Relaxed point defects in Ir4Ge6Te3Se3 (R-3)

Each is one defect in a periodic cell, named by the atoms that it adds and removes. Nearby atoms may have rearranged, and its site needn't be the most stable one. Unless it was free, the lattice is the bulk crystal's, which may come from another functional.

Ge in place of one Se atom (Ge25Ir16Se11Te12, charge +2), relaxed in r2SCAN+rVV10:
64
Lattice="-6.1884 -10.7185 0 -12.3767 0 0 0 -7.1457 -10.2436" pbc="T T T"
Se -7.498 -12.437 -10.237
Se -4.082 -11.012 -10.167
Se -7.042 -8.738 -10.224
Te -15.523 -17.086 -9.211
Te -8.366 -15.586 -9.191
Te -13.275 -10.208 -9.187
Ir -12.385 -14.315 -8.965
Ir -6.172 -14.191 -8.873
Ir -9.247 -8.991 -8.908
Ir -3.164 -8.939 -8.892
Ge -9.11 -11.367 -8.602
Ge -5.295 -7.877 -8.588
Ge -4.43 -12.709 -8.403
Ge -17.545 -16.074 -7.734
Ge -13.468 -12.537 -7.701
Ge -11.352 -8.931 -7.724
Ge -2.052 -7.132 -7.742
Ge -10.308 -14.29 -7.633
Ge -7.233 -5.342 -7.64
Ge -8.211 -8.522 -6.775
Ge -7.114 -13.581 -6.737
Ge -3.251 -10.026 -6.735
Ir -9.214 -12.484 -6.463
Ir -6.236 -7.203 -6.478
Ir -15.546 -12.414 -6.446
Ir -12.38 -7.141 -6.434
Te -11.513 -11.255 -6.204
Te -4.006 -5.843 -6.212
Te -9.267 -4.315 -6.178
Se -5.356 -12.695 -5.116
Se -8.325 -10.447 -5.137
Se -4.911 -8.979 -5.141
Se -13.666 -8.868 -5.107
Se -10.247 -7.404 -5.098
Se -13.23 -5.16 -5.11
Te -9.302 -13.522 -4.071
Te -14.538 -12.031 -4.078
Te -7.063 -6.615 -4.064
Ir -12.335 -10.655 -3.78
Ir -6.183 -10.71 -3.806
Ir -9.351 -5.357 -3.784
Ir -3.062 -5.402 -3.825
Ge -10.354 -9.327 -3.471
Ge -15.328 -7.79 -3.51
Ge -11.48 -4.283 -3.489
Ge -11.338 -12.525 -2.614
Ge -16.474 -10.794 -2.555
Ge -5.163 -5.31 -2.643
Ge -8.226 -3.57 -2.617
Ge -7.188 -8.93 -2.496
Ge -1.036 -1.77 -2.506
Ge -14.394 -5.001 -1.712
Ge -13.26 -10.068 -1.627
Ge -9.446 -6.484 -1.644
Ir -15.39 -8.929 -1.364
Ir -9.31 -8.863 -1.336
Ir -12.417 -3.654 -1.345
Ir -6.187 -3.571 -1.309
Te -10.172 -2.309 -1.076
Te -5.249 -7.587 -1.038
Te -3.07 -0.76 -1.048
Ge -14.13 -7.101 -0.318
Se -11.499 -9.166 -0.008
Se -11.072 -5.408 -0.007

Ge in place of one Se atom (Ge25Ir16Se11Te12, charge +1, atomic moments summing to 0.7 μB), relaxed in r2SCAN+rVV10:
64
Lattice="-6.1884 -10.7185 0 -12.3767 0 0 0 -7.1457 -10.2436" pbc="T T T"
Se -7.499 -12.442 -10.237
Se -4.092 -11.006 -10.153
Se -7.041 -8.741 -10.215
Te -15.511 -17.094 -9.208
Te -8.37 -15.589 -9.194
Te -13.261 -10.193 -9.196
Ir -12.388 -14.313 -8.967
Ir -6.172 -14.199 -8.875
Ir -9.248 -8.991 -8.903
Ir -3.161 -8.935 -8.888
Ge -9.107 -11.364 -8.598
Ge -5.294 -7.883 -8.582
Ge -4.43 -12.712 -8.407
Ge -17.541 -16.084 -7.733
Ge -13.462 -12.536 -7.704
Ge -11.358 -8.924 -7.731
Ge -2.048 -7.132 -7.737
Ge -10.318 -14.293 -7.634
Ge -7.235 -5.339 -7.647
Ge -8.213 -8.521 -6.775
Ge -7.115 -13.585 -6.738
Ge -3.248 -10.027 -6.735
Ir -9.218 -12.491 -6.467
Ir -15.542 -12.415 -6.451
Ir -6.236 -7.202 -6.476
Ir -12.379 -7.142 -6.431
Te -11.522 -11.26 -6.207
Te -4.006 -5.844 -6.205
Te -9.267 -4.314 -6.18
Se -5.357 -12.693 -5.12
Se -8.328 -10.449 -5.148
Se -4.911 -8.981 -5.141
Se -13.659 -8.865 -5.098
Se -10.246 -7.398 -5.093
Se -13.229 -5.162 -5.107
Te -9.307 -13.525 -4.072
Te -14.546 -12.023 -4.076
Te -7.062 -6.607 -4.063
Ir -12.33 -10.662 -3.782
Ir -6.19 -10.711 -3.811
Ir -9.353 -5.353 -3.782
Ir -3.061 -5.401 -3.816
Ge -10.35 -9.334 -3.476
Ge -15.309 -7.783 -3.495
Ge -11.481 -4.291 -3.48
Ge -11.342 -12.531 -2.613
Ge -5.16 -5.317 -2.632
Ge -8.227 -3.564 -2.62
Ge -16.502 -10.768 -2.534
Ge -7.187 -8.932 -2.495
Ge -1.038 -1.764 -2.511
Ge -9.461 -6.491 -1.654
Ge -14.367 -5.011 -1.708
Ge -13.252 -10.049 -1.641
Ir -15.371 -8.93 -1.359
Ir -12.42 -3.637 -1.359
Ir -9.31 -8.865 -1.344
Ir -6.19 -3.573 -1.306
Te -10.177 -2.3 -1.066
Te -5.248 -7.614 -1.038
Te -3.074 -0.759 -1.049
Ge -14.129 -7.102 -0.334
Se -11.5 -9.158 -0.015
Se -11.084 -5.416 -0.02

Ir in place of one Ge atom (Ge23Ir17Se12Te12, charge +1), loosely relaxed in r2SCAN+rVV10:
64
Lattice="-6.1884 -10.7185 0 -12.3767 0 0 0 -7.1457 -10.2436" pbc="T T T"
Se -7.476 -12.479 -10.209
Se -4.063 -10.955 -10.197
Se -7.041 -8.752 -10.232
Te -15.475 -17.113 -9.203
Te -13.229 -10.187 -9.189
Te -8.367 -15.683 -9.106
Ir -12.381 -14.285 -8.952
Ir -6.132 -14.248 -8.873
Ir -9.228 -8.998 -8.912
Ir -3.154 -8.913 -8.906
Ge -4.174 -12.897 -8.596
Ge -9.084 -11.372 -8.609
Ge -5.314 -7.851 -8.626
Ge -17.482 -16.094 -7.725
Ge -10.334 -14.262 -7.661
Ge -11.338 -8.928 -7.749
Ge -13.393 -12.518 -7.636
Ir -2.238 -6.987 -7.57
Ge -7.224 -5.336 -7.649
Ge -7.069 -13.54 -6.775
Ge -3.28 -10.056 -6.769
Ge -8.187 -8.55 -6.791
Ir -9.205 -12.495 -6.48
Ir -15.506 -12.434 -6.474
Ir -6.222 -7.212 -6.49
Ir -12.339 -7.134 -6.437
Te -11.495 -11.241 -6.19
Te -4.032 -5.8 -6.178
Te -9.239 -4.318 -6.168
Se -5.329 -12.69 -5.153
Se -8.306 -10.458 -5.163
Se -4.908 -8.995 -5.152
Se -13.677 -8.855 -5.132
Se -10.229 -7.398 -5.113
Se -13.217 -5.154 -5.091
Te -9.313 -13.536 -4.076
Te -14.557 -12.017 -4.073
Te -7.07 -6.639 -4.058
Ir -12.334 -10.651 -3.781
Ir -6.185 -10.72 -3.825
Ir -9.351 -5.372 -3.772
Ir -3.056 -5.428 -3.785
Ge -10.367 -9.326 -3.466
Ge -15.293 -7.801 -3.481
Ge -11.472 -4.31 -3.468
Ge -11.355 -12.532 -2.613
Ge -5.169 -5.361 -2.6
Ge -8.234 -3.577 -2.614
Ge -16.519 -10.73 -2.515
Ge -7.21 -8.967 -2.498
Ge -1.023 -1.771 -2.526
Ge -13.268 -9.968 -1.676
Ge -14.391 -4.956 -1.66
Ge -9.467 -6.523 -1.649
Ir -15.398 -8.931 -1.358
Ir -12.417 -3.639 -1.361
Ir -9.326 -8.896 -1.335
Ir -6.192 -3.582 -1.302
Te -5.314 -7.694 -1.051
Te -10.19 -2.278 -1.063
Te -3.068 -0.779 -1.076
Se -11.536 -9.128 -0.034
Se -14.517 -6.883 -0.039
Se -11.091 -5.422 -0.037

Ir in place of one Ge atom (Ge23Ir17Se12Te12, charge +3), relaxed in r2SCAN+rVV10:
64
Lattice="-6.1884 -10.7185 0 -12.3767 0 0 0 -7.1457 -10.2436" pbc="T T T"
Se -7.479 -12.456 -10.236
Se -4.065 -11 -10.208
Se -7.036 -8.732 -10.241
Te -15.487 -17.094 -9.209
Te -8.388 -15.598 -9.195
Te -13.249 -10.204 -9.164
Ir -12.354 -14.269 -8.951
Ir -6.163 -14.24 -8.907
Ir -9.232 -8.996 -8.915
Ir -3.158 -8.932 -8.91
Ge -4.172 -12.966 -8.553
Ge -9.109 -11.378 -8.617
Ge -5.292 -7.831 -8.621
Ge -17.529 -16.103 -7.744
Ge -11.325 -8.916 -7.724
Ge -2.03 -7.136 -7.746
Ge -13.391 -16.029 -7.639
Ge -10.311 -14.308 -7.639
Ge -13.389 -12.525 -7.618
Ge -7.08 -13.575 -6.779
Ge -3.266 -10.062 -6.765
Ge -8.189 -8.513 -6.79
Ir -9.21 -12.511 -6.473
Ir -15.51 -12.444 -6.456
Ir -6.212 -7.182 -6.478
Ir -12.369 -7.152 -6.433
Te -11.49 -11.24 -6.188
Te -3.965 -5.861 -6.157
Te -9.26 -4.339 -6.179
Se -5.334 -12.706 -5.151
Se -8.312 -10.449 -5.175
Se -4.888 -8.977 -5.141
Se -13.656 -8.888 -5.123
Se -10.236 -7.41 -5.099
Se -13.198 -5.162 -5.121
Te -9.292 -13.522 -4.066
Te -14.569 -12.013 -4.056
Te -7.065 -6.615 -4.078
Ir -6.19 -10.716 -3.85
Ir -12.339 -10.656 -3.781
Ir -9.345 -5.363 -3.778
Ir -2.998 -5.434 -3.732
Ge -10.36 -9.334 -3.484
Ge -15.289 -7.844 -3.531
Ge -11.477 -4.303 -3.501
Ge -11.353 -12.528 -2.628
Ge -5.167 -5.397 -2.596
Ge -8.241 -3.567 -2.617
Ge -7.219 -12.469 -2.514
Ge -16.533 -10.738 -2.513
Ge -7.226 -8.943 -2.541
Ge -13.263 -10 -1.64
Ge -9.45 -6.488 -1.642
Ir -15.408 -8.93 -1.373
Ir -9.323 -8.868 -1.353
Ir -2.291 -4.808 -1.407
Ir -12.438 -3.647 -1.367
Ir -6.182 -3.583 -1.315
Te -5.325 -7.704 -1.075
Te -10.21 -2.291 -1.06
Te -3.066 -0.752 -1.064
Se -14.541 -6.795 -0.089
Se -11.522 -9.114 -0.033
Se -11.074 -5.417 -0.035

Ir in place of one Ge atom (Ge23Ir17Se12Te12, charge -1), loosely relaxed in r2SCAN+rVV10:
64
Lattice="-6.1884 -10.7185 0 -12.3767 0 0 0 -7.1457 -10.2436" pbc="T T T"
Se -7.475 -12.472 -10.21
Se -7.05 -8.746 -10.237
Te -15.463 -17.104 -9.201
Te -13.286 -10.14 -9.182
Te -8.335 -15.729 -9.082
Ir -12.371 -14.281 -8.943
Ir -6.127 -14.239 -8.883
Ir -9.243 -8.99 -8.904
Ir -3.282 -8.978 -8.941
Ge -4.166 -12.908 -8.609
Ge -9.087 -11.36 -8.598
Ge -5.319 -7.854 -8.59
Ge -17.485 -16.083 -7.728
Ge -10.306 -14.315 -7.66
Ge -11.357 -8.847 -7.75
Ge -13.388 -12.492 -7.647
Ir -2.142 -7.032 -7.585
Ge -7.203 -5.319 -7.619
Ge -7.068 -13.56 -6.775
Ge -3.338 -10.064 -6.821
Ge -8.224 -8.525 -6.76
Ir -9.207 -12.51 -6.488
Ir -15.505 -12.429 -6.487
Ir -6.245 -7.204 -6.462
Ir -12.248 -7.07 -6.372
Te -3.971 -5.906 -6.261
Te -11.492 -11.224 -6.202
Te -9.225 -4.31 -6.151
Se -5.328 -12.689 -5.156
Se -8.313 -10.48 -5.169
Se -4.925 -8.999 -5.152
Se -13.641 -8.8 -5.151
Se -13.208 -5.14 -5.107
Se -10.194 -7.413 -5.045
Te -9.323 -13.551 -4.092
Te -14.558 -11.993 -4.082
Te -7.067 -6.629 -4.048
Ir -6.192 -10.722 -3.816
Ir -12.326 -10.646 -3.783
Ir -3.056 -5.438 -3.817
Ir -9.344 -5.365 -3.746
Ge -10.346 -9.332 -3.45
Ge -15.282 -7.802 -3.494
Ge -11.487 -4.311 -3.459
Ge -11.354 -12.529 -2.619
Ge -5.166 -5.361 -2.632
Ge -8.244 -3.553 -2.611
Ge -16.518 -10.733 -2.517
Ge -7.219 -8.971 -2.492
Ge -1.047 -1.773 -2.523
Ge -13.263 -9.977 -1.671
Ge -14.429 -4.943 -1.661
Ge -9.462 -6.525 -1.629
Ir -15.391 -8.932 -1.366
Ir -12.435 -3.632 -1.35
Ir -9.323 -8.899 -1.313
Ir -6.194 -3.59 -1.324
Te -5.311 -7.693 -1.055
Te -10.204 -2.274 -1.054
Te -3.095 -0.779 -1.06
Se -11.533 -9.125 -0.024
Se -14.5 -6.891 -0.046
Se -11.1 -5.414 -0.03
Se -4.058 -3.866 -0.01

Ir in place of one Ge atom (Ge23Ir17Se12Te12, charge -3), loosely relaxed in r2SCAN+rVV10:
64
Lattice="-6.1884 -10.7185 0 -12.3767 0 0 0 -7.1457 -10.2436" pbc="T T T"
Se -7.489 -12.464 -10.205
Te -15.492 -17.097 -9.168
Te -13.286 -10.135 -9.203
Te -8.305 -15.857 -9.078
Ir -3.328 -9.13 -9.104
Ir -12.35 -14.275 -8.929
Ir -6.139 -14.241 -8.879
Ir -9.262 -8.984 -8.891
Ge -4.167 -12.907 -8.598
Ge -9.118 -11.361 -8.608
Ge -5.22 -7.832 -8.583
Ge -10.264 -14.367 -7.653
Ge -13.377 -12.474 -7.652
Ge -11.38 -8.852 -7.716
Ge -11.372 -5.388 -7.709
Ge -13.379 -16.028 -7.614
Ir -2.381 -7.272 -7.599
Ge -3.284 -9.938 -6.867
Ge -7.079 -13.562 -6.789
Ge -8.209 -8.514 -6.775
Ir -9.207 -12.512 -6.498
Ir -15.478 -12.38 -6.5
Ir -6.228 -7.19 -6.47
Ir -12.34 -7.098 -6.341
Te -15.429 -14.997 -6.164
Te -11.49 -11.224 -6.185
Te -3.94 -5.907 -6.168
Se -5.331 -12.666 -5.173
Se -8.312 -10.466 -5.173
Se -4.914 -9.006 -5.198
Se -10.206 -7.389 -5.076
Se -13.226 -5.145 -5.085
Se -13.57 -8.775 -4.987
Te -9.318 -13.556 -4.097
Te -14.573 -11.954 -4.08
Te -7.071 -6.62 -4.065
Ir -6.183 -10.707 -3.827
Ir -12.307 -10.643 -3.761
Ir -3.056 -5.427 -3.764
Ir -9.346 -5.344 -3.756
Ge -10.344 -9.319 -3.458
Ge -11.489 -4.307 -3.462
Ge -15.208 -7.783 -3.43
Ge -11.348 -12.535 -2.625
Ge -7.232 -12.489 -2.554
Ge -5.185 -5.356 -2.645
Ge -8.26 -3.522 -2.624
Ge -16.516 -10.7 -2.519
Ge -7.205 -8.96 -2.501
Ge -13.252 -10.011 -1.631
Ge -9.425 -6.502 -1.614
Ge -14.413 -4.949 -1.639
Ir -12.424 -3.618 -1.355
Ir -15.388 -8.934 -1.326
Ir -9.313 -8.871 -1.346
Ir -6.217 -3.599 -1.346
Te -9.266 -11.485 -1.127
Te -5.309 -7.685 -1.051
Te -10.21 -2.247 -1.053
Se -4.067 -3.949 -0.084
Se -11.506 -9.089 -0.049
Se -14.487 -6.896 -0.014
Se -11.089 -5.397 -0.014
Se -7.052 -1.587 -0.002

Ir in place of one Ge atom (Ge23Ir17Se12Te12, charge +2, atomic moments summing to 0.8 μB), relaxed in r2SCAN+rVV10:
64
Lattice="-6.1884 -10.7185 0 -12.3767 0 0 0 -7.1457 -10.2436" pbc="T T T"
Se -7.474 -12.451 -10.227
Se -4.072 -10.994 -10.198
Se -7.035 -8.736 -10.232
Te -15.48 -17.092 -9.211
Te -8.383 -15.598 -9.2
Te -13.25 -10.204 -9.163
Ir -12.355 -14.269 -8.953
Ir -6.158 -14.242 -8.901
Ir -9.236 -8.995 -8.909
Ir -3.157 -8.931 -8.902
Ge -4.173 -12.964 -8.559
Ge -9.102 -11.373 -8.611
Ge -5.29 -7.843 -8.61
Ge -17.527 -16.108 -7.744
Ge -11.328 -8.917 -7.724
Ge -2.028 -7.135 -7.746
Ge -13.385 -16.029 -7.642
Ge -10.315 -14.304 -7.641
Ge -13.389 -12.534 -7.618
Ge -7.076 -13.568 -6.78
Ge -3.269 -10.068 -6.767
Ge -8.188 -8.519 -6.788
Ir -9.205 -12.509 -6.477
Ir -15.506 -12.447 -6.462
Ir -6.215 -7.186 -6.479
Ir -12.37 -7.154 -6.434
Te -11.491 -11.253 -6.186
Te -3.973 -5.856 -6.155
Te -9.258 -4.338 -6.181
Se -5.333 -12.701 -5.155
Se -8.312 -10.457 -5.172
Se -4.898 -8.987 -5.151
Se -13.654 -8.888 -5.119
Se -10.239 -7.406 -5.093
Se -13.198 -5.168 -5.118
Te -9.285 -13.531 -4.057
Te -14.562 -12.02 -4.063
Te -7.066 -6.617 -4.076
Ir -12.335 -10.661 -3.782
Ir -6.187 -10.716 -3.839
Ir -9.347 -5.363 -3.778
Ir -3.012 -5.446 -3.737
Ge -10.363 -9.332 -3.479
Ge -15.29 -7.841 -3.526
Ge -11.483 -4.307 -3.499
Ge -11.349 -12.528 -2.619
Ge -5.173 -5.39 -2.597
Ge -8.234 -3.572 -2.616
Ge -7.219 -12.467 -2.515
Ge -16.525 -10.741 -2.518
Ge -7.222 -8.951 -2.534
Ge -13.266 -9.987 -1.658
Ge -9.461 -6.495 -1.652
Ir -15.41 -8.933 -1.379
Ir -9.324 -8.869 -1.355
Ir -2.296 -4.776 -1.417
Ir -12.429 -3.642 -1.366
Ir -6.18 -3.582 -1.314
Te -5.327 -7.703 -1.072
Te -10.205 -2.289 -1.061
Te -3.068 -0.749 -1.059
Se -14.548 -6.771 -0.1
Se -11.527 -9.109 -0.043
Se -11.078 -5.417 -0.041

Ir in place of one Ge atom (Ge23Ir17Se12Te12, charge -2, atomic moments summing to 0.8 μB), loosely relaxed in r2SCAN+rVV10:
64
Lattice="-6.1884 -10.7185 0 -12.3767 0 0 0 -7.1457 -10.2436" pbc="T T T"
Se -7.486 -12.468 -10.212
Se -7.031 -8.723 -10.231
Te -15.48 -17.096 -9.179
Te -13.267 -10.145 -9.189
Te -8.325 -15.764 -9.103
Ir -3.28 -9.088 -9.025
Ir -12.359 -14.277 -8.933
Ir -6.134 -14.239 -8.885
Ir -9.246 -8.979 -8.895
Ge -4.154 -12.928 -8.611
Ge -9.098 -11.355 -8.602
Ge -5.211 -7.806 -8.571
Ge -10.281 -14.336 -7.654
Ge -11.367 -8.846 -7.726
Ir -2.324 -7.148 -7.665
Ge -11.358 -5.383 -7.717
Ge -13.381 -12.488 -7.644
Ge -7.19 -5.315 -7.614
Ge -7.075 -13.556 -6.789
Ge -3.325 -10.048 -6.845
Ge -8.199 -8.512 -6.772
Ir -9.202 -12.505 -6.492
Ir -15.497 -12.424 -6.489
Ir -6.218 -7.187 -6.457
Ir -12.338 -7.085 -6.355
Te -11.489 -11.223 -6.194
Te -3.937 -5.875 -6.179
Te -9.242 -4.31 -6.164
Se -5.332 -12.681 -5.167
Se -8.31 -10.464 -5.169
Se -4.91 -8.994 -5.171
Se -13.641 -8.813 -5.105
Se -10.217 -7.396 -5.073
Se -13.225 -5.144 -5.076
Te -9.318 -13.545 -4.089
Te -14.566 -11.987 -4.082
Te -7.07 -6.627 -4.052
Ir -6.183 -10.715 -3.824
Ir -12.329 -10.644 -3.78
Ir -9.349 -5.354 -3.754
Ir -3.057 -5.422 -3.766
Ge -10.361 -9.32 -3.46
Ge -15.252 -7.788 -3.462
Ge -11.488 -4.314 -3.456
Ge -11.355 -12.527 -2.62
Ge -5.181 -5.355 -2.629
Ge -8.249 -3.542 -2.612
Ge -16.513 -10.72 -2.52
Ge -7.213 -8.968 -2.497
Ge -1.039 -1.77 -2.535
Ge -13.26 -10.003 -1.649
Ge -9.445 -6.511 -1.625
Ge -14.411 -4.946 -1.638
Ir -15.391 -8.934 -1.348
Ir -9.323 -8.881 -1.34
Ir -12.42 -3.623 -1.349
Ir -6.207 -3.59 -1.328
Te -5.312 -7.691 -1.056
Te -10.198 -2.258 -1.051
Te -3.085 -0.776 -1.092
Se -4.056 -3.923 -0.051
Se -11.518 -9.1 -0.045
Se -14.49 -6.899 -0.026
Se -11.091 -5.406 -0.02

Ir in place of one Ge atom (Ge23Ir17Se12Te12, charge -4, atomic moments summing to 0.8 μB), loosely relaxed in r2SCAN+rVV10:
64
Lattice="-6.1884 -10.7185 0 -12.3767 0 0 0 -7.1457 -10.2436" pbc="T T T"
Se -7.487 -12.462 -10.201
Se -7.041 -8.736 -10.238
Te -15.486 -17.101 -9.171
Te -13.298 -10.143 -9.211
Te -8.319 -15.844 -9.06
Ir -3.334 -9.147 -9.114
Ir -12.354 -14.273 -8.933
Ir -6.141 -14.242 -8.874
Ir -9.263 -8.99 -8.9
Ge -4.177 -12.898 -8.588
Ge -9.115 -11.362 -8.604
Ge -5.185 -7.817 -8.555
Ge -13.378 -12.469 -7.662
Ge -11.391 -8.844 -7.742
Ge -11.371 -5.396 -7.713
Ge -13.378 -16.019 -7.607
Ge -10.279 -14.362 -7.648
Ir -2.345 -7.247 -7.602
Ge -3.258 -9.912 -6.866
Ge -7.087 -13.58 -6.773
Ge -8.214 -8.521 -6.779
Ir -9.216 -12.508 -6.495
Ir -15.473 -12.371 -6.499
Ir -6.254 -7.186 -6.461
Ir -12.29 -7.113 -6.334
Te -15.428 -14.991 -6.159
Te -11.498 -11.219 -6.189
Te -3.975 -5.901 -6.174
Se -5.332 -12.661 -5.18
Se -8.314 -10.468 -5.175
Se -4.915 -9.001 -5.197
Se -10.187 -7.396 -5.062
Se -13.225 -5.166 -5.108
Se -13.561 -8.767 -4.989
Te -9.315 -13.559 -4.098
Te -14.571 -11.948 -4.08
Te -7.078 -6.626 -4.057
Ir -6.182 -10.709 -3.826
Ir -12.302 -10.64 -3.757
Ir -3.061 -5.427 -3.765
Ir -9.347 -5.347 -3.749
Ge -10.334 -9.326 -3.454
Ge -11.495 -4.306 -3.474
Ge -15.208 -7.784 -3.435
Ge -5.19 -5.351 -2.661
Ge -11.346 -12.533 -2.622
Ge -7.232 -12.492 -2.556
Ge -8.265 -3.52 -2.626
Ge -16.516 -10.701 -2.524
Ge -7.206 -8.963 -2.499
Ge -13.251 -10.014 -1.626
Ge -9.422 -6.506 -1.609
Ge -14.414 -4.954 -1.645
Ir -12.425 -3.623 -1.359
Ir -6.222 -3.602 -1.354
Ir -15.391 -8.936 -1.33
Ir -9.313 -8.877 -1.339
Te -9.264 -11.492 -1.122
Te -10.21 -2.25 -1.059
Te -5.311 -7.682 -1.049
Se -4.077 -3.953 -0.086
Se -11.506 -9.088 -0.048
Se -14.497 -6.897 -0.018
Se -11.091 -5.397 -0.018

Ir in place of one Te atom (Ge24Ir17Se12Te11, charge +1, atomic moments summing to 1.8 μB), relaxed in r2SCAN+rVV10:
64
Lattice="-6.1884 -10.7185 0 -12.3767 0 0 0 -7.1457 -10.2436" pbc="T T T"
Se -11.465 -16.293 -10.226
Se -7.486 -12.465 -10.236
Se -4.058 -10.997 -10.193
Se -7.022 -8.756 -10.227
Te -15.476 -17.126 -9.207
Te -13.235 -10.204 -9.188
Ir -8.478 -15.59 -9.029
Ir -12.364 -14.3 -8.963
Ir -6.226 -14.32 -8.942
Ir -9.223 -9.008 -8.909
Ir -3.141 -8.936 -8.921
Ge -4.221 -12.953 -8.597
Ge -9.09 -11.376 -8.604
Ge -5.272 -7.897 -8.606
Ge -2.004 -7.027 -7.88
Ge -17.554 -16.15 -7.789
Ge -10.26 -14.336 -7.708
Ge -11.333 -8.937 -7.739
Ge -13.398 -12.543 -7.645
Ge -7.208 -5.346 -7.644
Ge -7.108 -13.657 -6.783
Ge -3.258 -10.078 -6.794
Ge -8.175 -8.555 -6.79
Ir -15.519 -12.464 -6.489
Ir -9.19 -12.521 -6.492
Ir -12.362 -7.159 -6.452
Ir -6.207 -7.223 -6.498
Te -11.48 -11.268 -6.19
Te -3.981 -5.835 -6.218
Te -9.273 -4.352 -6.187
Se -5.335 -12.723 -5.174
Se -8.297 -10.474 -5.162
Se -4.879 -9.007 -5.168
Se -13.639 -8.883 -5.126
Se -10.238 -7.416 -5.073
Se -13.205 -5.191 -5.111
Te -9.296 -13.55 -4.087
Te -14.538 -12.023 -4.095
Te -7.055 -6.639 -4.08
Ir -12.303 -10.658 -3.774
Ir -6.166 -10.742 -3.841
Ir -9.342 -5.384 -3.771
Ir -3.033 -5.435 -3.8
Ge -15.25 -7.814 -3.497
Ge -11.471 -4.316 -3.484
Ge -10.33 -9.333 -3.399
Ge -11.332 -12.541 -2.619
Ge -5.147 -5.344 -2.63
Ge -8.217 -3.577 -2.627
Ge -16.495 -10.748 -2.531
Ge -7.172 -8.976 -2.521
Ge -1.009 -1.791 -2.543
Ge -13.228 -10.006 -1.653
Ge -14.384 -4.977 -1.661
Ge -9.382 -6.478 -1.591
Ir -15.364 -8.949 -1.365
Ir -12.404 -3.654 -1.363
Ir -6.175 -3.585 -1.313
Ir -9.214 -8.867 -1.211
Te -5.275 -7.689 -1.091
Te -10.175 -2.294 -1.067
Te -3.031 -0.772 -1.074
Se -14.506 -6.909 -0.042
Se -11.08 -5.424 -0.025

Ir in place of one Te atom (Ge24Ir17Se12Te11, charge +3, atomic moments summing to 1.8 μB), relaxed in r2SCAN+rVV10:
64
Lattice="-6.1884 -10.7185 0 -12.3767 0 0 0 -7.1457 -10.2436" pbc="T T T"
Se -11.486 -16.278 -10.214
Se -4.079 -10.983 -10.178
Se -7.033 -8.724 -10.225
Te -15.486 -17.102 -9.21
Te -13.243 -10.197 -9.168
Ir -8.514 -15.594 -9.006
Ir -12.379 -14.292 -8.954
Ir -6.311 -14.34 -8.957
Ir -9.227 -8.982 -8.912
Ir -3.149 -8.937 -8.89
Ge -4.258 -12.947 -8.594
Ge -9.103 -11.355 -8.607
Ge -5.289 -7.889 -8.602
Ge -2 -7.045 -7.854
Ge -17.562 -16.143 -7.786
Ge -10.285 -14.308 -7.692
Ge -11.322 -8.9 -7.734
Ge -13.432 -12.558 -7.632
Ge -7.213 -5.343 -7.633
Ge -3.282 -10.08 -6.772
Ge -8.176 -8.539 -6.788
Ge -7.116 -13.683 -6.724
Ir -15.547 -12.467 -6.478
Ir -9.203 -12.502 -6.491
Ir -6.202 -7.213 -6.477
Ir -12.368 -7.147 -6.43
Te -11.493 -11.24 -6.192
Te -3.977 -5.822 -6.221
Te -9.285 -4.353 -6.175
Se -5.348 -12.715 -5.152
Se -8.315 -10.459 -5.159
Se -4.886 -8.996 -5.15
Se -13.662 -8.873 -5.13
Se -10.227 -7.406 -5.059
Se -13.21 -5.171 -5.108
Te -9.304 -13.518 -4.072
Te -14.557 -12.001 -4.093
Te -7.063 -6.643 -4.052
Ir -6.184 -10.73 -3.83
Ir -12.323 -10.628 -3.778
Ir -9.352 -5.374 -3.752
Ir -3.032 -5.403 -3.798
Ge -15.268 -7.795 -3.514
Ge -11.482 -4.269 -3.496
Ge -10.335 -9.319 -3.401
Ge -11.345 -12.501 -2.61
Ge -5.137 -5.281 -2.626
Ge -8.229 -3.553 -2.621
Ge -16.509 -10.732 -2.524
Ge -7.228 -9.003 -2.515
Ge -1.018 -1.772 -2.514
Ge -13.247 -9.979 -1.646
Ge -9.404 -6.453 -1.569
Ge -14.412 -4.945 -1.631
Ir -15.394 -8.912 -1.37
Ir -12.411 -3.642 -1.345
Ir -6.182 -3.55 -1.308
Ir -9.227 -8.845 -1.169
Te -5.273 -7.621 -1.077
Te -10.179 -2.277 -1.065
Te -3.037 -0.756 -1.04
Se -14.531 -6.885 -0.026
Se -11.097 -5.41 -0.012
Se -7.506 -5.288 -0.004
